Relaxed structures from a DFT study of interstitial H near the interface of amorphous Hf0.5Zr0.5O2 on amorphous SiO2

They can include metastable forms and reference structures, such as a clean host or a free molecule. Learned potentials proposed many of the starting structures, and made any amorphous part.

A periodic cell (HHf20O150Si35Zr20, net moment 1 μB), relaxed in r2SCAN:
226
Lattice="11 0 0 0 11 0 0 0 24.4819" pbc="T T T"
O 7.063 3.73 0.076
Hf 8.021 7.37 0.139
Si 8.009 2.405 0.198
Zr 3.288 10.766 0.261
O 0.765 8.697 0.472
O 1.204 3.307 0.559
O 7.038 1.288 0.934
Hf 4.31 7.594 0.936
O 9.317 2.825 1.099
Zr 10.617 4.674 1.175
O 6.228 7.993 1.218
O 1.575 0.275 1.299
Hf 10.79 10.306 1.274
O 9.058 8.758 1.369
O 8.687 5.903 1.526
Zr 7.286 10.123 1.476
O 3.984 0.881 1.898
O 3.392 9.262 1.934
O 9.083 0.183 1.99
Zr 2.242 2.147 2.088
O 0.63 5.947 2.326
O 4.217 3.356 2.502
O 3.42 6.708 2.514
Hf 5.686 1.952 2.733
O 5.862 10.812 2.944
O 0.24 1.633 3.009
O 7.397 3.021 2.997
O 0.227 9.12 2.964
Hf 9.281 1.937 3.119
O 9.816 4.172 3.245
Hf 7.869 5.001 3.225
Hf 1.674 7.668 3.305
O 7.55 9.117 3.28
O 1.704 3.619 3.439
Zr 9.354 8.257 3.402
O 5.94 5.479 3.65
Zr 3.726 10.479 3.555
Zr 3.933 5.024 3.687
O 2.571 1.055 3.965
O 8.213 0.619 4.364
Zr 0.366 5.046 4.397
O 8.351 6.65 4.359
O 10.941 7.158 4.492
O 2.73 8.802 4.58
O 5.36 1.708 4.668
O 2.19 6.032 4.674
Zr 6.725 10.089 4.867
Hf 1.139 2.044 5.01
O 10.005 2.383 5.216
O 9.24 9.103 5.313
O 4.725 10.173 5.255
O 3.888 3.898 5.388
O 7.626 4.413 5.446
O 6.176 8.162 5.497
O 0.307 0.206 5.62
Zr 6.516 6.201 5.744
O 4.468 6.31 5.65
O 1.269 3.912 5.876
Zr 9.231 0.389 6.095
O 10.167 5.343 6.112
Hf 4.16 8.383 6.215
Zr 9.816 7.357 6.311
Hf 4.466 2.204 6.394
O 2.438 1.641 6.645
Zr 9.046 3.65 6.627
Hf 2.771 5.185 6.655
O 7.321 10.665 6.725
O 8.034 6.771 7.136
Zr 0.93 10.118 7.147
O 8.399 1.84 7.222
O 0.505 8.068 7.189
O 2.858 9.721 7.369
O 3.179 7.034 7.547
O 4.891 0.564 7.585
O 5.932 2.899 7.647
O 9.896 10.321 7.751
O 3.442 3.7 7.993
O 5.124 8.745 7.973
O 0.021 3.032 8.092
O 1.262 5.52 8.084
O 5.82 5.76 8.171
Zr 6.775 0.987 8.297
Zr 1.847 2.245 8.568
O 8.786 4.234 8.569
H 7.886 9.421 8.595
O 0.991 0.401 8.692
Hf 1.666 7.421 8.871
Hf 7.782 6.025 9.035
Hf 4.017 10.351 9.027
Hf 5.115 4.011 9.32
Zr 10.829 4.634 9.304
O 9.78 6.507 9.327
Hf 4.896 7.371 9.416
O 3.368 1.288 9.579
O 8.437 1.107 9.728
O 3.178 8.511 9.72
O 0.424 8.912 9.697
O 6.021 10.484 9.7
Zr 10.155 10.753 9.762
O 6.928 7.579 9.912
O 3.799 5.784 10.01
O 5.974 2.213 10.125
O 6.878 4.623 10.281
O 1.408 3.55 10.369
O 1.094 6.263 10.565
Hf 7.979 2.899 10.656
O 9.111 9.286 10.828
O 9.841 3.692 10.98
Zr 10.421 7.648 11.025
O 10.926 0.933 11.092
O 4.001 3.636 11.095
Zr 7.076 9.381 11.057
O 5.106 8.328 11.366
O 3.856 10.584 11.362
Hf 4.201 1.662 11.477
Hf 2.6 5.062 11.525
Hf 0.285 2.623 11.962
O 8.966 6.607 12.024
Si 4.172 9.3 12.288
O 7.324 10.896 12.263
O 2.381 1.887 12.427
O 7.856 2.431 12.527
O 0.397 7.833 12.702
O 5.425 1.578 13.003
Si 6.988 1.2 13.149
O 1.013 4.346 13.067
O 3.473 5.903 13.09
O 7.263 8.207 13.088
O 2.932 8.675 13.117
Si 8.39 7.053 13.442
O 5.208 9.742 13.493
O 0.306 1.871 13.825
Si 1.842 1.413 13.917
O 1.987 10.844 14.093
Si 6.153 8.669 14.238
O 7.698 5.873 14.298
Si 0.07 7.593 14.255
O 9.631 4.16 14.355
O 9.465 7.8 14.412
Si 0.23 4.559 14.518
Si 4.309 6.041 14.456
O 5.344 7.309 14.502
Si 2.32 9.337 14.478
O 7.416 0.92 14.682
O 5.056 4.612 14.687
O 0.425 6.131 14.8
O 2.767 2.166 14.987
O 0.984 8.647 15.057
Si 8.393 4.75 15.246
O 7.018 9.383 15.406
O 3.412 9.299 15.67
O 7.207 3.793 15.837
O 3.453 6.289 15.832
O 0.685 3.851 15.896
Si 7.629 10.853 15.854
Si 5.589 3.907 16.052
O 4.925 2.455 16.361
O 9.177 10.904 16.359
Si 3.376 2.001 16.472
O 9.127 5.416 16.522
O 3.084 0.512 16.998
O 0.285 1.425 16.956
O 6.795 0.285 17.162
Si 0.876 2.94 17.209
Si 3.351 9.941 17.151
O 5.061 4.829 17.301
Si 4.189 6.209 17.282
O 2.479 2.921 17.465
O 5.296 7.367 17.53
Si 9.983 0.652 17.558
O 4.739 9.845 17.897
Si 8.909 5.709 18.085
O 2.338 9.081 18.071
O 7.585 6.542 18.297
Si 6.158 10.382 18.32
O 9.132 1.804 18.353
O 3.085 6.485 18.436
O 0.141 3.476 18.559
O 10.162 6.558 18.623
O 7.015 9.043 18.648
Si 6.422 7.533 18.681
O 10.35 10.564 18.703
O 8.693 4.336 18.902
Si 2.577 7.875 19.139
Si 9.679 3.101 19.174
O 5.985 0.275 19.632
O 1.194 7.579 19.851
Si 10.651 7.225 20
O 5.88 7.134 20.16
Si 9.889 10.204 20.218
O 3.612 8.372 20.301
O 9.864 8.598 20.361
O 8.42 10.768 20.575
Si 7.02 0.523 20.825
O 9.687 2.862 20.792
O 7.213 2.109 20.934
O 10.442 6.162 21.213
Si 4.706 7.566 21.189
O 10.931 10.912 21.244
Si 8.376 2.867 21.754
O 3.941 6.288 21.824
O 7.829 4.341 22.112
O 6.325 10.996 22.175
O 5.386 8.523 22.331
Si 0.441 0.339 22.709
O 1.008 1.876 22.706
O 1.043 7.502 22.674
O 5.213 4.23 22.782
Si 10.655 6.599 22.762
O 2.605 4.12 22.889
Si 3.888 5.149 22.992
O 1.737 10.282 23.032
Si 6.111 9.735 23.128
O 8.565 2.074 23.174
Si 6.703 4.646 23.249
O 9.425 7.476 23.268
Si 1.97 2.821 23.631
O 6.782 6.186 23.634
Si 1.604 8.672 23.603
O 10.777 5.367 23.819
O 10.434 0.027 23.903
O 7.488 9.338 23.89
O 3.183 8.603 23.978
O 3.088 1.818 24.254
O 3.938 5.918 24.41
O 5.251 10.254 24.422

A periodic cell (HHf20O150Si35Zr20, charge +2, net moment 1 μB), relaxed in r2SCAN:
226
Lattice="11 0 0 0 11 0 0 0 24.4819" pbc="T T T"
O 7.032 3.703 0.095
Hf 7.992 7.363 0.112
Si 7.988 2.383 0.188
Zr 3.265 10.747 0.233
O 0.758 8.659 0.5
O 1.175 3.301 0.608
O 7.026 1.264 0.945
Hf 4.296 7.574 0.919
O 9.294 2.807 1.105
Zr 10.556 4.66 1.135
O 6.207 8 1.238
O 1.558 0.243 1.327
Hf 10.767 10.274 1.275
O 9.022 8.728 1.394
O 8.671 5.858 1.485
Zr 7.255 10.1 1.472
O 3.951 0.873 1.899
O 3.373 9.24 1.919
O 9.065 0.153 2.025
Zr 2.206 2.104 2.094
O 0.604 5.897 2.358
O 4.152 3.339 2.524
O 3.385 6.688 2.511
Hf 5.654 1.948 2.71
O 5.827 10.816 2.943
O 0.22 1.606 3.022
O 7.372 2.993 3.003
O 0.201 9.093 2.983
Hf 9.253 1.907 3.124
Hf 7.84 4.974 3.166
O 9.777 4.149 3.252
Hf 1.626 7.631 3.273
O 7.522 9.142 3.319
Zr 9.313 8.26 3.426
Zr 3.706 10.459 3.512
O 1.665 3.562 3.614
O 5.915 5.46 3.629
Zr 3.917 5.027 3.679
O 2.534 1.004 3.966
O 8.295 6.631 4.309
O 8.193 0.607 4.415
Zr 0.304 5.037 4.379
O 10.908 7.139 4.505
O 2.736 8.747 4.555
O 5.365 1.704 4.667
O 2.158 5.997 4.708
Zr 6.679 10.143 4.865
Hf 1.101 1.933 5.028
O 10.011 2.354 5.226
O 4.671 10.198 5.258
O 3.878 3.907 5.414
O 7.601 4.411 5.441
O 9.236 9.069 5.362
O 6.128 8.195 5.492
O 4.458 6.328 5.601
O 0.298 0.128 5.666
Zr 6.54 6.221 5.688
O 1.296 3.874 5.917
Zr 9.222 0.302 6.134
O 10.177 5.31 6.115
Hf 4.098 8.386 6.108
Hf 4.481 2.204 6.385
Zr 9.872 7.357 6.354
Zr 9.011 3.625 6.604
O 2.454 1.621 6.655
Hf 2.868 5.25 6.676
O 7.289 10.6 6.789
O 8.037 6.785 7.1
O 8.416 1.801 7.226
O 0.582 8.078 7.186
Zr 0.948 10.137 7.256
O 2.891 9.694 7.424
O 4.906 0.585 7.616
O 5.953 2.912 7.644
O 3.342 7.062 7.618
H 6.161 9.12 7.732
O 9.89 10.274 7.804
O 0.114 3.143 7.904
O 5.258 8.798 7.902
O 3.467 3.721 8.007
O 1.324 5.587 8.026
O 5.836 5.763 8.178
Zr 6.798 1.034 8.328
O 8.826 4.248 8.542
Zr 1.899 2.284 8.58
O 0.941 0.499 8.732
Hf 1.733 7.462 8.873
Hf 7.806 6.047 9.013
Hf 4.064 10.422 9.085
O 9.825 6.547 9.232
Hf 5.145 4.015 9.335
Zr 10.859 4.681 9.25
Hf 4.918 7.341 9.455
O 3.377 1.302 9.613
O 8.47 1.16 9.732
O 3.282 8.552 9.703
O 0.5 8.947 9.684
O 6.098 10.442 9.665
O 6.951 7.642 9.821
Zr 10.136 10.809 9.806
O 6 2.226 10.131
O 3.841 5.799 10.052
O 1.402 3.553 10.317
O 6.908 4.651 10.276
O 1.118 6.268 10.514
Hf 8.004 2.938 10.689
O 9.093 9.28 10.743
O 9.874 3.729 10.927
Zr 10.445 7.667 10.983
O 4.007 3.649 11.105
Zr 7.085 9.363 11.135
O 10.906 0.928 11.176
O 5.135 8.29 11.383
O 3.954 10.594 11.359
Hf 4.209 1.69 11.542
Hf 2.606 5.07 11.574
O 8.948 6.634 11.922
Hf 0.288 2.65 11.972
O 7.379 10.937 12.236
Si 4.214 9.293 12.297
O 2.379 1.905 12.43
O 7.901 2.462 12.551
O 0.416 7.778 12.657
O 5.475 1.598 13.014
O 1.055 4.367 13.051
O 3.498 5.923 13.097
O 7.289 8.199 13.084
O 2.942 8.707 13.086
Si 7.041 1.217 13.168
Si 8.405 7.014 13.383
O 5.271 9.732 13.477
O 0.315 1.933 13.838
Si 1.838 1.432 13.933
O 1.949 10.857 14.048
O 7.71 5.819 14.203
Si 0.095 7.564 14.225
O 9.674 4.173 14.335
Si 6.194 8.659 14.263
O 9.487 7.739 14.351
Si 0.269 4.554 14.533
Si 4.335 6.04 14.478
O 5.377 7.306 14.514
Si 2.309 9.36 14.451
O 7.465 0.903 14.685
O 5.068 4.603 14.68
O 0.489 6.126 14.795
O 2.796 2.154 14.986
O 0.973 8.658 15.004
Si 8.409 4.745 15.214
O 7.075 9.375 15.408
O 3.407 9.323 15.627
O 7.23 3.783 15.803
O 3.477 6.289 15.844
O 0.714 3.849 15.908
Si 7.694 10.843 15.868
Si 5.613 3.892 16.044
O 4.957 2.434 16.344
O 9.247 10.898 16.343
Si 3.405 1.992 16.479
O 9.111 5.46 16.477
O 3.092 0.508 17.003
O 0.333 1.424 16.963
Si 3.374 9.936 17.127
O 6.881 0.269 17.186
Si 0.915 2.939 17.229
O 5.084 4.809 17.292
Si 4.202 6.184 17.304
O 2.521 2.93 17.463
Si 10.031 0.647 17.561
O 5.299 7.344 17.572
O 4.798 9.838 17.792
O 2.386 9.057 18.049
Si 8.924 5.714 18.057
O 9.171 1.796 18.349
O 7.601 6.532 18.319
Si 6.186 10.366 18.312
O 3.083 6.45 18.446
O 0.178 3.469 18.578
O 10.184 6.559 18.589
Si 6.434 7.512 18.715
O 7.017 9.024 18.684
O 10.378 10.555 18.709
O 8.723 4.328 18.85
Si 2.591 7.856 19.13
Si 9.702 3.1 19.166
O 5.965 0.259 19.62
O 1.2 7.596 19.843
Si 10.657 7.226 19.971
O 5.898 7.103 20.196
Si 9.881 10.195 20.211
O 3.63 8.352 20.291
O 9.859 8.588 20.354
O 8.412 10.768 20.556
Si 7.006 0.514 20.806
O 9.67 2.877 20.79
O 7.194 2.1 20.931
O 10.44 6.155 21.184
Si 4.704 7.542 21.196
O 10.906 10.899 21.265
Si 8.356 2.863 21.743
O 3.923 6.275 21.84
O 7.8 4.33 22.132
O 6.318 10.98 22.163
O 5.367 8.498 22.357
Si 0.402 0.329 22.724
Si 10.638 6.582 22.731
O 1.02 7.493 22.678
O 0.96 1.869 22.751
O 5.178 4.203 22.804
O 2.565 4.112 22.916
Si 3.858 5.132 22.998
Si 6.092 9.729 23.117
O 1.703 10.274 23.067
O 8.55 2.067 23.171
Si 6.668 4.62 23.261
O 9.405 7.444 23.262
Si 1.579 8.652 23.613
Si 1.929 2.819 23.657
O 6.737 6.159 23.671
O 10.763 5.347 23.799
O 10.4 0.002 23.926
O 7.466 9.331 23.9
O 3.163 8.592 23.975
O 3.039 1.813 24.296
O 3.907 5.896 24.423
O 5.23 10.258 24.418

A periodic cell (HHf20O150Si35Zr20, charge +1), relaxed in r2SCAN:
226
Lattice="11 0 0 0 11 0 0 0 24.4819" pbc="T T T"
O 7.053 3.709 0.092
Hf 8.012 7.362 0.129
Si 8.009 2.39 0.199
Zr 3.28 10.756 0.243
O 0.776 8.666 0.499
O 1.19 3.301 0.56
O 7.044 1.269 0.944
Hf 4.312 7.583 0.923
O 9.315 2.812 1.108
Zr 10.603 4.662 1.16
O 6.227 7.999 1.233
O 1.57 0.254 1.323
Hf 10.786 10.284 1.276
O 9.039 8.737 1.392
O 8.683 5.869 1.494
Zr 7.277 10.107 1.48
O 3.975 0.879 1.887
O 3.389 9.251 1.917
O 9.089 0.165 2.021
Zr 2.234 2.142 2.079
O 0.617 5.944 2.332
O 4.217 3.341 2.495
O 3.407 6.697 2.502
Hf 5.686 1.944 2.718
O 5.841 10.809 2.937
O 0.246 1.647 3.025
O 7.399 3 3.001
O 0.211 9.105 2.98
Hf 9.282 1.924 3.13
Hf 7.86 4.984 3.178
O 9.806 4.17 3.252
Hf 1.633 7.632 3.256
O 7.539 9.143 3.317
O 1.722 3.629 3.442
Zr 9.332 8.261 3.429
Zr 3.706 10.481 3.518
O 5.928 5.457 3.621
Zr 3.909 5.008 3.663
O 2.576 1.061 3.969
O 8.302 6.642 4.323
O 8.201 0.612 4.4
Zr 0.357 5.031 4.407
O 10.915 7.138 4.505
O 2.722 8.771 4.548
O 5.395 1.685 4.674
O 2.173 6.032 4.676
Zr 6.685 10.139 4.866
Hf 1.142 2.04 5.015
O 10.009 2.374 5.224
O 4.676 10.185 5.248
O 3.896 3.887 5.387
O 7.604 4.409 5.445
O 9.256 9.086 5.351
O 6.121 8.186 5.475
O 0.315 0.2 5.647
O 4.454 6.303 5.597
Zr 6.521 6.213 5.676
O 1.283 3.907 5.886
Zr 9.239 0.336 6.112
O 10.155 5.329 6.129
Hf 4.082 8.358 6.09
Zr 9.85 7.35 6.348
Hf 4.479 2.198 6.378
Zr 9.018 3.637 6.607
Hf 2.795 5.186 6.644
O 2.453 1.629 6.657
O 7.301 10.594 6.782
O 8.011 6.794 7.106
O 8.394 1.81 7.205
O 0.56 8.077 7.19
Zr 0.967 10.138 7.182
O 2.903 9.689 7.381
O 4.904 0.57 7.602
O 5.939 2.903 7.645
O 3.282 7.041 7.579
H 6.145 9.086 7.718
O 9.918 10.303 7.778
O 5.24 8.769 7.886
O 3.45 3.71 8.002
O 0.037 3.033 8.1
O 1.293 5.551 8.064
O 5.812 5.757 8.19
Zr 6.797 1.02 8.315
Zr 1.862 2.274 8.57
O 8.788 4.239 8.552
O 1.027 0.412 8.722
Hf 1.708 7.437 8.864
Hf 7.786 6.036 9.01
Hf 4.029 10.427 9.059
Hf 5.128 4.006 9.325
Zr 10.84 4.649 9.281
O 9.795 6.531 9.261
Hf 4.896 7.337 9.45
O 3.382 1.312 9.611
O 8.46 1.135 9.721
O 3.26 8.549 9.676
O 0.475 8.923 9.705
O 6.069 10.425 9.655
O 6.927 7.628 9.833
Zr 10.17 10.779 9.774
O 3.81 5.801 10.047
O 5.994 2.213 10.125
O 6.889 4.639 10.28
O 1.414 3.566 10.368
O 1.106 6.277 10.547
Hf 7.997 2.923 10.664
O 9.08 9.28 10.727
O 9.854 3.727 10.966
Zr 10.43 7.655 10.991
O 10.927 0.945 11.12
O 4.013 3.652 11.11
Zr 7.074 9.362 11.108
O 5.112 8.289 11.386
O 3.924 10.589 11.357
Hf 4.202 1.688 11.525
Hf 2.591 5.064 11.562
Hf 0.281 2.646 11.969
O 8.942 6.633 11.965
O 7.351 10.919 12.241
Si 4.193 9.294 12.294
O 2.38 1.899 12.438
O 7.889 2.446 12.532
O 0.384 7.822 12.679
O 5.458 1.594 13.014
O 1.035 4.359 13.067
O 3.476 5.915 13.106
O 7.27 8.206 13.091
O 2.929 8.7 13.099
Si 7.023 1.212 13.153
Si 8.392 7.033 13.412
O 5.238 9.737 13.486
O 0.304 1.906 13.833
Si 1.833 1.427 13.932
O 1.958 10.854 14.075
O 7.7 5.841 14.246
Si 0.073 7.585 14.239
O 9.653 4.168 14.347
Si 6.168 8.665 14.258
O 9.466 7.767 14.387
Si 0.248 4.562 14.531
Si 4.317 6.041 14.476
O 5.356 7.309 14.515
Si 2.307 9.352 14.465
O 7.453 0.909 14.676
O 5.059 4.608 14.689
O 0.454 6.135 14.794
O 2.775 2.162 14.993
O 0.972 8.656 15.031
Si 8.398 4.746 15.23
O 7.044 9.382 15.411
O 3.404 9.314 15.648
O 7.217 3.785 15.819
O 0.699 3.857 15.908
O 3.466 6.289 15.85
Si 7.664 10.851 15.86
Si 5.6 3.898 16.052
O 4.939 2.444 16.355
O 9.213 10.9 16.353
Si 3.388 1.997 16.481
O 9.115 5.44 16.499
O 3.084 0.51 17.005
O 0.308 1.429 16.959
Si 3.362 9.939 17.14
O 6.838 0.286 17.169
Si 0.894 2.943 17.223
O 5.078 4.817 17.303
Si 4.202 6.196 17.302
O 2.498 2.927 17.47
Si 10.009 0.65 17.561
O 5.306 7.354 17.553
O 4.771 9.843 17.839
Si 8.922 5.711 18.073
O 2.367 9.066 18.064
O 7.608 6.549 18.316
Si 6.174 10.381 18.312
O 9.152 1.798 18.355
O 3.094 6.467 18.453
O 0.158 3.473 18.572
O 10.188 6.545 18.605
Si 6.437 7.529 18.7
O 7.021 9.042 18.661
O 10.368 10.559 18.706
O 8.706 4.331 18.874
Si 2.59 7.866 19.143
Si 9.688 3.1 19.173
O 5.977 0.272 19.624
O 1.202 7.588 19.853
Si 10.659 7.219 19.985
O 5.898 7.125 20.178
Si 9.885 10.192 20.211
O 3.627 8.365 20.303
O 9.858 8.585 20.347
O 8.418 10.765 20.562
Si 7.016 0.516 20.815
O 9.68 2.87 20.793
O 7.208 2.102 20.939
O 10.444 6.156 21.201
Si 4.713 7.553 21.196
O 10.919 10.89 21.255
Si 8.37 2.863 21.755
O 3.943 6.275 21.827
O 7.817 4.332 22.13
O 6.325 10.982 22.167
O 5.386 8.503 22.351
Si 0.422 0.324 22.715
O 0.985 1.862 22.715
Si 10.647 6.587 22.75
O 1.032 7.495 22.68
O 5.2 4.21 22.8
O 2.59 4.11 22.888
Si 3.877 5.136 22.991
Si 6.108 9.729 23.126
O 1.72 10.27 23.054
O 8.565 2.068 23.177
Si 6.688 4.628 23.264
O 9.417 7.461 23.265
Si 1.951 2.813 23.627
Si 1.597 8.654 23.613
O 6.759 6.168 23.662
O 10.77 5.356 23.812
O 10.419 0.005 23.916
O 7.484 9.335 23.9
O 3.18 8.593 23.971
O 3.064 1.81 24.261
O 3.92 5.905 24.411
O 5.244 10.253 24.419

A periodic cell (HHf20O150Si35Zr20, charge +1), relaxed in r2SCAN:
226
Lattice="11 0 0 0 11 0 0 0 24.4819" pbc="T T T"
O 7.06 3.738 0.094
Hf 8.009 7.379 0.134
Si 8.007 2.412 0.196
Zr 3.276 10.775 0.23
O 0.738 8.695 0.474
O 1.199 3.306 0.564
O 7.032 1.297 0.936
Hf 4.306 7.601 0.917
O 9.316 2.828 1.105
Zr 10.624 4.677 1.153
O 6.222 8.01 1.242
O 1.572 0.26 1.313
Hf 10.778 10.306 1.284
O 9.011 8.754 1.412
O 8.69 5.897 1.515
Zr 7.27 10.118 1.474
O 3.962 0.893 1.886
O 3.363 9.251 1.917
O 9.068 0.18 2.018
Zr 2.226 2.139 2.085
O 0.655 5.916 2.323
O 4.225 3.363 2.522
O 3.432 6.719 2.515
Hf 5.685 1.961 2.708
O 5.84 10.838 2.881
O 0.245 1.615 3.016
O 7.392 3.026 3.006
O 0.2 9.103 2.969
Hf 9.295 1.951 3.118
Hf 7.889 5.003 3.185
O 9.816 4.17 3.252
Hf 1.654 7.658 3.292
Zr 9.325 8.274 3.445
O 7.507 9.157 3.362
O 1.711 3.595 3.461
Zr 3.679 10.462 3.514
Zr 3.956 5.05 3.68
O 5.969 5.457 3.667
O 2.578 1.053 3.973
O 8.22 0.671 4.387
Zr 0.39 5.016 4.391
O 8.309 6.636 4.378
O 10.923 7.119 4.471
O 2.667 8.806 4.585
O 5.419 1.611 4.684
O 2.208 6.022 4.687
Zr 6.694 10.302 4.813
Hf 1.154 2.019 5.035
O 10.037 2.371 5.228
O 4.714 10.079 5.175
O 9.319 9.095 5.346
O 3.998 3.954 5.42
O 7.613 4.369 5.522
O 4.543 6.454 5.554
O 0.335 0.19 5.688
Zr 6.558 6.098 5.769
O 6.352 8.274 5.793
O 1.312 3.898 5.888
Zr 9.262 0.352 6.119
O 10.187 5.31 6.107
Hf 4.094 8.401 6.23
Zr 9.863 7.321 6.321
Hf 4.496 2.203 6.397
O 2.48 1.653 6.65
Zr 9.095 3.614 6.667
Hf 2.775 5.17 6.662
H 6.71 8.558 6.656
O 7.325 10.651 6.722
O 8.061 6.765 7.138
O 8.431 1.808 7.236
O 0.538 8.02 7.202
Zr 0.903 10.078 7.226
O 2.852 9.721 7.391
O 3.188 7.011 7.536
O 4.914 0.546 7.57
O 5.954 2.882 7.656
O 9.862 10.292 7.79
O 3.465 3.692 7.996
O 5.122 8.74 7.97
O 0.025 3.034 8.083
O 1.29 5.488 8.103
O 5.846 5.745 8.127
Zr 6.796 0.988 8.313
Zr 1.865 2.247 8.574
O 8.794 4.218 8.595
O 0.965 0.426 8.714
Hf 1.693 7.39 8.901
Hf 7.805 6.028 9.045
Hf 4.06 10.344 9.039
Hf 5.126 3.999 9.325
Zr 10.84 4.619 9.327
O 9.804 6.496 9.312
Hf 4.913 7.353 9.418
O 3.383 1.273 9.573
O 8.458 1.134 9.737
O 3.205 8.499 9.715
O 0.453 8.908 9.673
O 6.092 10.448 9.676
Zr 10.14 10.787 9.792
O 6.944 7.604 9.864
O 3.805 5.776 10.001
O 5.989 2.207 10.125
O 6.873 4.641 10.285
O 1.416 3.526 10.371
O 1.1 6.252 10.585
Hf 7.982 2.918 10.675
O 9.074 9.271 10.738
O 9.854 3.686 10.997
Zr 10.425 7.662 11.008
O 4.014 3.628 11.095
Zr 7.067 9.361 11.114
O 10.925 0.903 11.158
O 3.904 10.562 11.338
O 5.113 8.287 11.364
Hf 4.199 1.653 11.488
Hf 2.612 5.048 11.547
Hf 0.293 2.613 11.988
O 8.965 6.619 11.997
Si 4.185 9.275 12.281
O 7.379 10.908 12.26
O 2.39 1.877 12.433
O 7.853 2.45 12.542
O 0.377 7.876 12.688
O 5.438 1.552 12.992
O 1.045 4.338 13.066
O 3.496 5.897 13.091
O 7.276 8.195 13.099
O 2.939 8.673 13.11
Si 7.007 1.2 13.155
Si 8.402 7.032 13.435
O 5.242 9.723 13.462
Si 1.86 1.413 13.936
O 0.326 1.879 13.85
O 2.006 10.844 14.088
Si 0.078 7.6 14.246
O 7.71 5.842 14.269
Si 6.166 8.659 14.253
O 9.66 4.158 14.352
O 9.471 7.776 14.41
Si 0.256 4.561 14.524
Si 4.324 6.029 14.468
O 5.357 7.301 14.512
Si 2.332 9.337 14.477
O 7.42 0.918 14.688
O 5.07 4.601 14.693
O 0.459 6.137 14.766
O 2.793 2.171 14.991
O 0.991 8.652 15.049
Si 8.41 4.738 15.241
O 7.028 9.386 15.412
O 3.431 9.296 15.66
O 7.224 3.785 15.838
O 3.461 6.279 15.836
O 0.711 3.867 15.905
Si 7.642 10.856 15.864
Si 5.606 3.9 16.062
O 4.942 2.449 16.374
O 9.191 10.913 16.359
Si 3.39 1.999 16.483
O 9.137 5.426 16.507
O 3.081 0.506 16.989
O 0.293 1.439 16.959
Si 3.359 9.937 17.146
O 6.812 0.285 17.174
Si 0.89 2.95 17.219
O 5.078 4.828 17.305
Si 4.192 6.201 17.292
O 2.493 2.92 17.474
O 5.285 7.37 17.545
Si 9.992 0.666 17.561
O 4.747 9.851 17.888
Si 8.913 5.722 18.071
O 2.347 9.068 18.057
O 7.587 6.553 18.276
Si 6.161 10.386 18.327
O 9.138 1.818 18.354
O 3.079 6.469 18.439
O 0.15 3.487 18.566
O 10.164 6.575 18.609
Si 6.424 7.534 18.685
O 7.011 9.046 18.664
O 10.351 10.578 18.709
O 8.7 4.352 18.891
Si 2.578 7.868 19.133
Si 9.682 3.117 19.172
O 5.974 0.284 19.636
O 1.194 7.59 19.851
Si 10.648 7.237 19.988
O 5.892 7.125 20.167
Si 9.877 10.213 20.217
O 3.619 8.365 20.292
O 9.859 8.607 20.36
O 8.409 10.777 20.574
Si 7.01 0.534 20.826
O 9.677 2.883 20.792
O 7.201 2.12 20.944
O 10.431 6.171 21.201
Si 4.708 7.56 21.183
O 10.908 10.917 21.259
Si 8.367 2.883 21.752
O 3.941 6.287 21.825
O 7.816 4.354 22.128
O 6.317 0.002 22.179
O 5.379 8.518 22.336
Si 0.412 0.349 22.718
O 0.978 1.887 22.713
Si 10.648 6.603 22.748
O 1.029 7.512 22.67
O 5.2 4.227 22.805
O 2.59 4.126 22.889
Si 3.876 5.152 22.992
O 1.712 10.294 23.047
Si 6.102 9.736 23.122
O 8.563 2.09 23.176
Si 6.689 4.65 23.263
O 9.418 7.471 23.277
Si 1.954 2.826 23.623
Si 1.581 8.678 23.605
O 6.755 6.189 23.664
O 10.779 5.368 23.806
O 10.415 0.038 23.925
O 7.478 9.341 23.895
O 3.163 8.613 23.971
O 3.07 1.816 24.24
O 3.916 5.922 24.411
O 5.239 10.247 24.423
